Relaxed structures from a DFT study of an ordered monolayer of the phosphonic acid C8H19O3P (R-PO(OH)2 → RPO3H* + H*, R = octyl, H* on a surface anion) on bare monoclinic WO3(001)

They can include metastable forms, forms that only their symmetry keeps from distorting, and reference structures, such as a clean host or a free molecule. Many lattices were held, and may come from another functional. Learned potentials proposed many of the starting structures, and made any amorphous part.

A slab (16 C, 38 H, 54 O, 2 P and 16 W atoms), relaxed in rev-vdW-DF2 with the first 32 atoms held:
126
Lattice="5.1873 5.2081 0 -5.2289 5.2081 0 0 0 48" pbc="T T F"
O -1.098 1.441 1.007
O -0.805 6.32 1
O -2.29 4.812 2.746
O 2.88 4.854 2.699
W -1.08 6.256 2.661
W 4.048 6.331 2.661
O -4.856 5.127 2.781
O -2.564 7.489 2.782
O 0.109 2.528 3.24
O 0.368 5.108 3.168
O 2.628 7.508 3.171
O 0.051 7.768 3.194
W 1.564 3.659 3.407
W -3.744 3.763 3.408
O 4.067 5.947 4.964
O -1.424 6.228 4.976
O 1.916 3.687 5.095
O -3.694 4.072 5.104
W -1.072 1.102 6.664
O 0.459 2.131 6.727
O -2.209 2.538 6.728
O 0.05 4.708 6.725
W -1.014 6.202 6.665
O 0.395 7.387 6.666
O 2.626 5.152 7.223
O -2.19 7.699 7.233
O -0.018 9.959 7.222
W 1.601 3.622 7.293
W -3.709 3.694 7.293
O -2.533 5.107 7.284
O -0.984 1.367 8.868
O -0.675 6.237 8.857
O 1.207 3.566 9.012
O 1.5 8.453 8.999
O 3.143 4.635 10.546
O -2.026 4.592 10.617
W -1.014 6.16 10.599
W 4.219 6.153 10.595
O -4.622 5.132 10.651
O -2.554 7.237 10.673
W 1.596 3.579 11.149
O 0.578 5.154 11.067
O 2.664 7.22 11.094
O 0.019 7.746 11.124
W 1.59 8.752 11.146
O 0.084 2.496 11.197
O 4.207 5.814 12.771
O -1.239 6.035 12.783
O 1.985 3.619 12.874
O -3.498 3.891 12.88
W -0.889 0.936 14.517
O 0.704 1.925 14.53
W -0.895 6.143 14.524
O 0.665 7.155 14.458
O -1.938 2.48 14.564
O 0.125 4.514 14.68
O -1.933 7.68 14.868
O 0.083 9.731 14.941
W -3.525 3.546 15.014
W 1.695 3.525 15.029
O 2.722 5.095 15.022
O -2.454 5.066 15.082
O -0.722 1.178 16.672
O -0.574 6.206 16.683
O 1.583 3.312 16.795
O 1.688 8.367 16.754
H -2.329 3.874 17.54
H 2.855 3.948 17.534
H -3.046 7.199 17.484
H 2.084 7.142 17.572
O 3.689 4.281 18
P -1.303 5.794 17.95
P 3.865 5.847 17.961
O -1.56 4.248 18.084
O -2.728 6.454 18.087
O 2.432 6.437 18.223
H 0.372 1.811 19.145
H -4.164 4.537 19.097
H 1.024 4.52 19.138
H 0.301 7.014 19.212
C -0.305 0.983 19.408
C -0.36 6.163 19.44
C -4.758 4.968 19.92
C 0.432 4.954 19.96
H -0.995 1.357 20.185
H -1.089 6.507 20.195
H -0.288 9.396 20.226
H -0.278 4.17 20.275
H -2.488 3.658 20.71
H 2.722 3.67 20.723
H -3.138 6.101 20.798
H 2.049 6.103 20.823
C -3.838 5.298 21.093
C 1.358 5.294 21.124
C -3.06 4.069 21.565
C 2.151 4.07 21.584
H 1.445 3.268 21.876
H -4.434 5.706 21.933
H 1.412 8.485 21.859
H 0.767 5.693 21.972
H -0.773 2.69 22.356
H -1.388 5.133 22.437
H -0.792 7.896 22.356
H 3.826 5.133 22.451
C -2.112 4.349 22.73
C 3.104 4.347 22.745
C -1.357 3.107 23.202
C -1.368 8.311 23.207
H -2.084 2.321 23.484
H -2.095 7.526 23.492
H -2.684 4.77 23.58
H 2.535 4.765 23.599
H 0.898 1.668 24.044
H 0.885 6.859 24.034
H 0.317 4.145 24.089
H 0.317 9.338 24.087
C -0.419 3.373 24.379
C -0.422 8.57 24.38
C 0.308 2.118 24.86
C 0.298 7.309 24.853
H -0.407 1.355 25.209
H -1.002 3.807 25.213
H -0.42 6.548 25.199
H -0.998 9.006 25.218
H 0.999 2.339 25.689
H 0.992 7.52 25.683

A slab (16 C, 38 H, 54 O, 2 P and 16 W atoms), relaxed in rev-vdW-DF2 with the first 32 atoms held:
126
Lattice="5.1873 5.2081 0 -5.2289 5.2081 0 0 0 48" pbc="T T F"
O -1.098 1.441 1.007
O -0.805 6.32 1
O -2.29 4.812 2.746
O 2.88 4.854 2.699
W -1.08 6.256 2.661
W 4.048 6.331 2.661
O -4.856 5.127 2.781
O -2.564 7.489 2.782
O 0.109 2.528 3.24
O 0.368 5.108 3.168
O 2.628 7.508 3.171
O 0.051 7.768 3.194
W 1.564 3.659 3.407
W -3.744 3.763 3.408
O 4.067 5.947 4.964
O -1.424 6.228 4.976
O 1.916 3.687 5.095
O -3.694 4.072 5.104
W -1.072 1.102 6.664
O 0.459 2.131 6.727
O -2.209 2.538 6.728
O 0.05 4.708 6.725
W -1.014 6.202 6.665
O 0.395 7.387 6.666
O 2.626 5.152 7.223
O -2.19 7.699 7.233
O -0.018 9.959 7.222
W 1.601 3.622 7.293
W -3.709 3.694 7.293
O -2.533 5.107 7.284
O -0.984 1.367 8.868
O -0.675 6.237 8.857
O 1.207 3.568 9.012
O 1.503 8.468 9.003
O -2.026 4.606 10.649
O 3.143 4.637 10.556
W -1.001 6.175 10.602
W 4.2 6.168 10.597
O -4.629 5.145 10.676
O -2.555 7.239 10.671
O 0.581 5.158 11.076
O 2.653 7.227 11.079
O 0.015 7.757 11.11
O 0.076 2.505 11.195
W 1.595 3.574 11.155
W 1.586 8.777 11.154
O 4.179 5.854 12.776
O -1.218 6.077 12.797
O 1.986 3.592 12.88
O -3.514 3.861 12.895
W -0.924 0.933 14.528
W -0.873 6.072 14.54
O 0.66 7.15 14.542
O 0.686 1.915 14.559
O -1.96 2.486 14.636
O 0.13 4.493 14.631
O -1.931 7.667 14.939
O 0.063 9.736 14.922
W 1.738 3.462 15.044
O -2.473 5.073 15.046
O 2.709 5.083 15.008
W -3.552 3.547 15.052
O -0.739 1.138 16.689
O -0.613 6.131 16.689
O 1.498 3.388 16.811
O 1.645 8.491 16.819
H 0.245 3.79 17.633
H 2.825 3.872 17.608
H -3.071 4.603 17.647
H 2.035 7.2 17.564
P 3.765 5.836 17.943
P -1.107 5.522 17.988
O 3.641 4.267 18.062
O -2.672 5.402 18.129
O 2.28 6.343 18.067
O -0.581 4.046 18.182
H -0.62 7.572 19.068
H -0.105 2.079 19.296
H 0.364 0.375 19.45
C -0.501 1.061 19.422
C -0.582 6.516 19.386
H 0.483 6.263 19.51
H 2.238 2.42 20.094
H 2.445 7.75 20.133
H -1.967 5.345 20.623
H 3.12 5.308 20.597
C 3.817 6.161 20.69
C -1.393 6.287 20.678
C -2.161 2.221 21.017
C -2.338 7.451 20.97
H -1.732 8.371 21.087
H -1.456 3.045 21.235
H -0.715 0.712 21.544
H -0.697 6.171 21.526
H 0.655 3.632 21.73
H 0.674 8.786 21.683
H 1.392 6.392 21.972
H -3.884 6.399 22.055
C -3.193 7.247 22.218
C 2.082 7.226 22.201
C 1.245 3.288 22.604
C 1.275 8.473 22.561
H -3.217 4.101 22.767
H 1.953 4.107 22.831
H -2.547 6.95 23.068
H 2.66 6.899 23.087
H -1.008 4.722 23.341
H 4.233 4.69 23.328
H -0.376 7.474 23.548
H -0.416 2.286 23.566
C 0.315 3.083 23.8
C 0.356 8.275 23.767
C -0.429 4.353 24.208
C -0.389 9.544 24.181
H -4.841 5.136 24.386
H 0.308 5.144 24.441
H 0.953 7.909 24.625
H 0.902 2.709 24.662
H -2.112 3.37 25.188
H 3.192 3.35 25.215
C 3.94 4.139 25.399
C -1.364 4.152 25.399
H -1.909 5.077 25.65
H 3.397 5.063 25.656
H -0.803 3.841 26.296
H -0.701 9.048 26.282

A slab (16 C, 38 H, 54 O, 2 P and 16 W atoms), relaxed in rev-vdW-DF2 with the first 32 atoms held:
126
Lattice="5.1873 5.2081 0 -5.2289 5.2081 0 0 0 48" pbc="T T F"
O -1.098 1.441 1.007
O -0.805 6.32 1
O -2.29 4.812 2.746
O 2.88 4.854 2.699
W -1.08 6.256 2.661
W 4.048 6.331 2.661
O -4.856 5.127 2.781
O -2.564 7.489 2.782
O 0.109 2.528 3.24
O 0.368 5.108 3.168
O 2.628 7.508 3.171
O 0.051 7.768 3.194
W 1.564 3.659 3.407
W -3.744 3.763 3.408
O 4.067 5.947 4.964
O -1.424 6.228 4.976
O 1.916 3.687 5.095
O -3.694 4.072 5.104
W -1.072 1.102 6.664
O 0.459 2.131 6.727
O -2.209 2.538 6.728
O 0.05 4.708 6.725
W -1.014 6.202 6.665
O 0.395 7.387 6.666
O 2.626 5.152 7.223
O -2.19 7.699 7.233
O -0.018 9.959 7.222
W 1.601 3.622 7.293
W -3.709 3.694 7.293
O -2.533 5.107 7.284
O -0.984 1.367 8.868
O -0.675 6.237 8.857
O 1.207 3.569 9.012
O 1.502 8.466 9.002
O -2.026 4.602 10.645
O 3.143 4.636 10.552
W -1.008 6.173 10.6
W 4.206 6.163 10.596
O -4.628 5.142 10.672
O -2.558 7.237 10.667
O 0.578 5.158 11.077
O 2.654 7.224 11.077
O 0.014 7.756 11.109
O 0.076 2.504 11.194
W 1.593 3.578 11.152
W 1.588 8.768 11.152
O 4.179 5.853 12.773
O -1.224 6.076 12.794
O 1.99 3.594 12.876
O -3.512 3.857 12.892
W -0.92 0.937 14.524
W -0.876 6.067 14.537
O 0.659 7.146 14.538
O 0.689 1.915 14.552
O -1.962 2.484 14.632
O 0.129 4.49 14.625
O -1.931 7.664 14.938
O 0.062 9.735 14.919
W -3.556 3.544 15.048
W 1.742 3.465 15.041
O -2.474 5.07 15.042
O 2.711 5.083 15.007
O -0.736 1.143 16.683
O -0.612 6.129 16.685
O 1.498 3.389 16.808
O 1.642 8.488 16.815
H 0.242 3.791 17.633
H 2.824 3.877 17.599
H -3.072 4.601 17.639
H 2.041 7.204 17.566
P 3.773 5.838 17.938
O 3.644 4.269 18.049
P -1.109 5.523 17.984
O -2.675 5.402 18.12
O 2.289 6.349 18.073
O -0.582 4.048 18.182
H -0.663 7.578 19.06
H -0.078 2.066 19.289
C -0.481 1.051 19.413
H -4.85 5.567 19.432
C -0.596 6.524 19.38
H 0.476 6.299 19.498
H 2.273 2.473 20.148
H 2.504 7.773 20.15
H 3.133 5.31 20.589
H -2 5.355 20.602
C 3.844 6.15 20.686
C -1.396 6.277 20.678
C -2.111 2.221 21.03
C -2.304 7.459 21.015
H -1.672 8.356 21.156
H -1.39 3.028 21.262
H 4.501 5.89 21.534
H -0.693 6.113 21.512
H 0.76 8.83 21.717
H 0.722 3.667 21.801
H 1.418 6.41 21.965
H -3.874 6.416 22.077
C 2.126 7.225 22.209
C -3.163 7.244 22.259
C 1.344 8.48 22.594
C 1.304 3.296 22.669
H -3.133 4.088 22.831
H 2.032 4.095 22.907
H -2.526 6.912 23.103
H 2.696 6.869 23.09
H 4.313 4.713 23.37
H -0.896 4.79 23.423
H -0.333 7.481 23.53
H -0.388 2.329 23.614
C 0.406 8.265 23.782
C 0.369 3.098 23.861
C -0.329 9.531 24.222
C -0.335 4.387 24.287
H -4.775 5.107 24.467
H 0.427 5.149 24.537
H 0.987 7.867 24.637
H 0.942 2.694 24.718
H 3.218 3.326 25.189
H -2.057 3.447 25.24
C 3.975 4.095 25.416
C -1.282 4.198 25.47
H 3.442 5.017 25.7
H -1.794 5.137 25.735
H -0.687 8.959 26.297
H -0.738 3.849 26.362

A slab (8 C, 19 H, 51 O, 1 P and 16 W atoms), relaxed in rev-vdW-DF2 with the first 32 atoms held:
95
Lattice="5.1873 5.2081 0 -5.2289 5.2081 0 0 0 48" pbc="T T F"
O -1.098 1.441 1.007
O -0.805 6.32 1
O -2.29 4.812 2.746
O 2.88 4.854 2.699
W -1.08 6.256 2.661
W 4.048 6.331 2.661
O -4.856 5.127 2.781
O -2.564 7.489 2.782
O 0.109 2.528 3.24
O 0.368 5.108 3.168
O 2.628 7.508 3.171
O 0.051 7.768 3.194
W 1.564 3.659 3.407
W -3.744 3.763 3.408
O 4.067 5.947 4.964
O -1.424 6.228 4.976
O 1.916 3.687 5.095
O -3.694 4.072 5.104
W -1.072 1.102 6.664
O 0.459 2.131 6.727
O -2.209 2.538 6.728
O 0.05 4.708 6.725
W -1.014 6.202 6.665
O 0.395 7.387 6.666
O 2.626 5.152 7.223
O -2.19 7.699 7.233
O -0.018 9.959 7.222
W 1.601 3.622 7.293
W -3.709 3.694 7.293
O -2.533 5.107 7.284
O -0.984 1.367 8.868
O -0.675 6.237 8.857
O 1.194 3.592 9.012
O 1.492 8.464 9.003
O -2.054 4.609 10.63
O 3.113 4.655 10.561
W -1.053 6.185 10.579
W 4.211 6.163 10.598
O -2.571 7.266 10.619
O -4.645 5.125 10.681
O 0.527 5.156 11.133
O 2.658 7.228 11.094
O 0.005 7.739 11.139
O 0.075 2.494 11.203
W 1.572 3.607 11.172
W 1.577 8.751 11.18
O -1.417 6.114 12.745
O 4.177 5.818 12.784
O 1.994 3.577 12.888
O -3.5 3.856 12.916
W -1.001 6.109 14.443
O 0.642 1.958 14.516
W 4.305 6.068 14.539
O -2.014 2.419 14.641
O 0.083 4.575 14.626
O 0.531 7.151 14.577
O 0.108 9.733 14.939
O 2.718 5.044 15.035
W 1.653 3.511 15.104
O -2.007 7.592 15.1
W 1.684 8.681 15.133
O -2.417 5.028 15.207
O -0.734 1.122 16.636
O 1.303 3.441 16.81
O 1.597 8.322 16.842
H -1.208 8.656 17.733
H 2.189 7.267 17.908
H 0.4 2.916 18.015
P -0.988 1.235 18.124
O 2.674 6.584 18.476
H -1.749 6.17 18.606
O -0.232 2.499 18.688
H -4.601 4.878 18.794
C -1.285 8.944 18.797
H 2.876 3.932 18.995
C 4.749 5.017 19.049
H 0.239 7.53 19.417
C -1.688 6.559 19.644
C -0.797 7.801 19.689
H -2.433 3.858 19.805
H -2.72 6.849 19.924
H 4.706 5.304 20.115
H -0.238 5.049 20.205
C -1.195 5.456 20.584
H -0.752 8.159 20.735
C -2.19 4.314 20.783
H 2.225 6.814 21.037
H -3.139 4.725 21.182
H -0.743 2.808 21.319
H -0.966 5.905 21.57
C -1.677 3.229 21.733
C 2.497 7.319 21.978
H 1.567 7.717 22.419
H -1.402 3.698 22.696
H 2.892 6.558 22.67

A slab (8 C, 19 H, 51 O, 1 P and 16 W atoms), relaxed in rev-vdW-DF2 with the first 32 atoms held:
95
Lattice="5.1873 5.2081 0 -5.2289 5.2081 0 0 0 48" pbc="T T F"
O -1.098 1.441 1.007
O -0.805 6.32 1
O -2.29 4.812 2.746
O 2.88 4.854 2.699
W -1.08 6.256 2.661
W 4.048 6.331 2.661
O -4.856 5.127 2.781
O -2.564 7.489 2.782
O 0.109 2.528 3.24
O 0.368 5.108 3.168
O 2.628 7.508 3.171
O 0.051 7.768 3.194
W 1.564 3.659 3.407
W -3.744 3.763 3.408
O 4.067 5.947 4.964
O -1.424 6.228 4.976
O 1.916 3.687 5.095
O -3.694 4.072 5.104
W -1.072 1.102 6.664
O 0.459 2.131 6.727
O -2.209 2.538 6.728
O 0.05 4.708 6.725
W -1.014 6.202 6.665
O 0.395 7.387 6.666
O 2.626 5.152 7.223
O -2.19 7.699 7.233
O -0.018 9.959 7.222
W 1.601 3.622 7.293
W -3.709 3.694 7.293
O -2.533 5.107 7.284
O -0.984 1.367 8.868
O -0.675 6.237 8.857
O 1.204 3.565 9.013
O 1.512 8.457 9.001
O 3.129 4.638 10.542
O -2.025 4.601 10.643
O -4.628 5.12 10.647
W 4.217 6.143 10.578
W -1.001 6.172 10.603
O -2.546 7.243 10.668
O 0.569 5.14 11.098
O 2.68 7.221 11.115
O 0.033 7.739 11.127
O 0.089 2.471 11.217
W 1.594 3.564 11.179
W 1.606 8.758 11.172
O 4.202 5.734 12.733
O -1.266 6.078 12.801
O 2.006 3.584 12.897
O -3.518 3.888 12.907
W 4.287 6.075 14.446
W -0.883 6.087 14.538
O 0.606 7.216 14.468
O 0.621 1.92 14.647
O 0.177 4.53 14.606
O -1.961 2.402 14.672
O -1.986 7.63 14.987
W -3.516 3.513 15.114
W 1.724 3.502 15.14
O -2.423 5.02 15.103
O 2.775 5.087 15.137
O 0.083 9.798 15.073
O -0.522 6.091 16.638
O 1.623 8.344 16.816
O 1.451 3.35 16.861
H -2.972 7.4 17.742
H -1.192 3.562 17.894
H 0.506 8.068 17.911
P -0.963 6.464 18.042
O -2.514 6.643 18.226
O -0.293 7.823 18.485
H 3.482 6.336 18.704
C -1.281 3.86 18.952
H 0.575 5.012 19.037
H -2.355 4.034 19.14
C -0.51 5.166 19.183
H 0.27 2.486 19.575
C -0.775 2.727 19.844
H 2.866 3.963 19.759
C 3.551 6.673 19.759
H 2.517 6.926 20.066
H 5.04 5.17 20.22
H -0.66 5.547 20.208
C 4.078 5.532 20.631
C 3.109 4.357 20.764
H -2.86 6.846 20.848
H -0.75 3.07 20.897
H 2.156 4.72 21.198
H -0.64 8.055 21.179
H 4.304 5.925 21.642
C -1.575 8.43 21.634
C -2.567 7.28 21.817
H 1.74 2.421 22.312
H -2.144 6.474 22.438
H -1.293 8.837 22.622

A slab (8 C, 19 H, 51 O, 1 P and 16 W atoms), relaxed in rev-vdW-DF2 with the first 32 atoms held:
95
Lattice="5.1873 5.2081 0 -5.2289 5.2081 0 0 0 48" pbc="T T F"
O -1.098 1.441 1.007
O -0.805 6.32 1
O -2.29 4.812 2.746
O 2.88 4.854 2.699
W -1.08 6.256 2.661
W 4.048 6.331 2.661
O -4.856 5.127 2.781
O -2.564 7.489 2.782
O 0.109 2.528 3.24
O 0.368 5.108 3.168
O 2.628 7.508 3.171
O 0.051 7.768 3.194
W 1.564 3.659 3.407
W -3.744 3.763 3.408
O 4.067 5.947 4.964
O -1.424 6.228 4.976
O 1.916 3.687 5.095
O -3.694 4.072 5.104
W -1.072 1.102 6.664
O 0.459 2.131 6.727
O -2.209 2.538 6.728
O 0.05 4.708 6.725
W -1.014 6.202 6.665
O 0.395 7.387 6.666
O 2.626 5.152 7.223
O -2.19 7.699 7.233
O -0.018 9.959 7.222
W 1.601 3.622 7.293
W -3.709 3.694 7.293
O -2.533 5.107 7.284
O -0.984 1.367 8.868
O -0.675 6.237 8.857
O 1.202 3.595 9.013
O 1.497 8.457 9.002
W -0.958 0.961 10.599
O -2.049 4.608 10.627
O 3.122 4.66 10.582
W -1.053 6.185 10.579
O -2.569 7.269 10.632
O -4.635 5.127 10.663
O 0.531 5.163 11.127
O 2.666 7.228 11.109
O 0.007 7.742 11.134
O 0.078 2.502 11.193
W 1.579 3.617 11.178
W 1.582 8.745 11.172
O -1.399 6.102 12.745
O 4.24 5.824 12.795
O 1.972 3.586 12.899
O -3.512 3.87 12.907
W -1.016 6.152 14.451
O 0.552 7.153 14.539
W -0.856 0.866 14.554
O 0.663 1.972 14.604
O -1.984 2.432 14.599
O 0.082 4.598 14.739
O 2.735 5.064 15.02
O 0.119 9.742 14.973
W 1.632 3.558 15.143
O -1.986 7.621 15.076
W 1.703 8.673 15.098
O -2.426 5.041 15.164
O -0.78 1.175 16.687
O 1.646 8.294 16.802
O 1.465 3.497 16.878
H -3.298 5.824 17.401
H 2.852 3.986 17.711
H -0.982 5.306 17.717
H 2.202 7.259 17.822
P 3.932 5.881 18.041
O 3.707 4.321 18.119
C -2.944 5.934 18.438
O 2.57 6.554 18.455
C -1.602 5.218 18.631
H -2.804 7.018 18.602
H -1.787 4.134 18.757
H -4.223 4.353 19.194
H 0.11 2.099 19.308
C -0.098 1.017 19.364
H 0.913 4.504 19.356
C -4.017 5.418 19.4
H -0.357 6.727 19.559
C -0.79 5.743 19.823
C 0.319 4.782 20.246
H -0.688 0.847 20.282
H -3.636 5.466 20.435
H -0.147 3.848 20.617
H -1.459 5.926 20.686
H 2.946 4.033 20.817
H 1.72 6.258 20.956
C 1.258 5.324 21.323
C 2.347 4.316 21.699
H 1.905 3.39 22.104
H 0.673 5.595 22.22
H 3.032 4.716 22.463
